Relaxed structures: P63mc GaN(11-20) on P-4m2 Si3Ge(112) [diamond structure (110)]

3 cells of GaN(11-20) on 2 of Si3Ge(112), with [1-100] along [1-10]; the film is strained by −0.2% and −0.8% in the plane and +0.5% along its normal. The learned potential PET-MAD placed the film on the substrate, for up to three pairs of terminations. DFT then relaxed up to 6 Å on each side of the interface, with the rest of the substrate held and the rest of the film rigid, and the same atoms of each slab alone.

The strained slab of P63mc GaN(11-20) alone (72 Ga and 72 N atoms), relaxed in r2SCAN+rVV10:
144
Lattice="5.4703 0 0 0 15.5087 0 0 0 30.72" pbc="T T F"
N 1.196 1.585 6.575
N 3.061 4.169 6.575
N 1.196 6.754 6.575
N 3.061 9.339 6.575
N 1.196 11.924 6.575
N 3.061 14.508 6.575
Ga 2.862 2.361 6.789
Ga 1.394 4.946 6.789
Ga 2.862 7.531 6.789
Ga 1.394 10.115 6.789
Ga 2.862 12.7 6.789
Ga 1.394 15.285 6.789
Ga 0.291 2.235 8.132
Ga 3.966 4.82 8.132
Ga 0.291 7.405 8.132
Ga 3.966 9.99 8.132
Ga 0.291 12.574 8.132
Ga 3.966 15.159 8.132
N 3.948 1.594 8.172
N 0.309 4.179 8.172
N 3.948 6.764 8.173
N 0.309 9.348 8.173
N 3.948 11.933 8.173
N 0.309 14.518 8.172
N 1.202 1.605 9.77
Ga 3.035 2.242 9.789
N 3.054 4.19 9.769
Ga 1.221 4.826 9.788
N 1.202 6.775 9.77
Ga 3.035 7.411 9.789
N 3.054 9.359 9.769
Ga 1.221 9.996 9.788
N 1.202 11.944 9.77
Ga 3.035 12.581 9.789
N 3.054 14.529 9.769
Ga 1.221 15.166 9.788
N 3.947 1.601 11.369
Ga 0.306 2.238 11.363
N 0.308 4.185 11.368
Ga 3.949 4.823 11.362
N 3.947 6.77 11.369
Ga 0.306 7.408 11.363
N 0.308 9.355 11.368
Ga 3.949 9.993 11.362
N 3.947 11.94 11.369
Ga 0.306 12.577 11.363
N 0.308 14.524 11.368
Ga 3.95 15.162 11.362
N 1.209 1.603 12.96
Ga 3.041 2.239 12.96
N 3.046 4.188 12.959
Ga 1.214 4.823 12.959
N 1.209 6.772 12.96
Ga 3.041 7.409 12.96
N 3.046 9.358 12.959
Ga 1.214 9.993 12.959
N 1.209 11.942 12.96
Ga 3.041 12.578 12.96
N 3.046 14.527 12.959
Ga 1.214 15.163 12.959
N 3.945 1.603 14.558
Ga 0.305 2.239 14.558
N 0.311 4.188 14.557
Ga 3.949 4.823 14.558
N 3.945 6.772 14.558
Ga 0.305 7.409 14.558
N 0.311 9.358 14.557
Ga 3.949 9.993 14.558
N 3.945 11.942 14.558
Ga 0.305 12.578 14.558
N 0.311 14.527 14.557
Ga 3.949 15.163 14.558
N 1.209 1.603 16.157
Ga 3.041 2.239 16.157
N 3.046 4.188 16.156
Ga 1.214 4.823 16.156
N 1.209 6.772 16.157
Ga 3.041 7.409 16.157
N 3.046 9.358 16.156
Ga 1.214 9.993 16.156
N 1.209 11.942 16.157
Ga 3.041 12.578 16.157
N 3.046 14.527 16.156
Ga 1.214 15.163 16.156
N 3.945 1.603 17.756
Ga 0.305 2.239 17.756
N 0.311 4.188 17.755
Ga 3.949 4.823 17.755
N 3.945 6.772 17.756
Ga 0.305 7.409 17.756
N 0.311 9.358 17.755
Ga 3.949 9.993 17.755
N 3.945 11.942 17.756
Ga 0.305 12.578 17.756
N 0.311 14.527 17.755
Ga 3.949 15.163 17.755
N 1.209 1.603 19.354
Ga 3.041 2.239 19.354
N 3.046 4.188 19.353
Ga 1.214 4.823 19.353
N 1.209 6.772 19.354
Ga 3.041 7.409 19.354
N 3.046 9.358 19.353
Ga 1.214 9.993 19.353
N 1.209 11.942 19.354
Ga 3.041 12.578 19.354
N 3.046 14.527 19.353
Ga 1.214 15.163 19.353
Ga 0.299 2.246 20.927
Ga 3.957 4.831 20.927
Ga 0.299 7.416 20.927
Ga 3.957 10.001 20.927
Ga 0.299 12.585 20.927
Ga 3.957 15.171 20.927
N 3.936 1.612 20.954
N 0.32 4.196 20.955
N 3.936 6.781 20.954
N 0.32 9.365 20.955
N 3.936 11.951 20.954
N 0.32 14.535 20.955
N 1.209 1.601 22.547
N 3.048 4.186 22.547
N 1.209 6.77 22.547
N 3.048 9.355 22.547
N 1.209 11.94 22.547
N 3.048 14.525 22.547
Ga 3.022 2.242 22.586
Ga 1.233 4.826 22.587
Ga 3.022 7.411 22.586
Ga 1.233 9.995 22.587
Ga 3.022 12.581 22.586
Ga 1.233 15.165 22.587
Ga 0.118 2.369 23.919
Ga 4.138 4.954 23.92
Ga 0.118 7.538 23.919
Ga 4.138 10.124 23.92
Ga 0.118 12.708 23.919
Ga 4.138 15.293 23.92
N 3.924 1.591 24.149
N 0.331 4.174 24.149
N 3.924 6.76 24.149
N 0.331 9.344 24.149
N 3.924 11.93 24.149
N 0.331 14.513 24.149
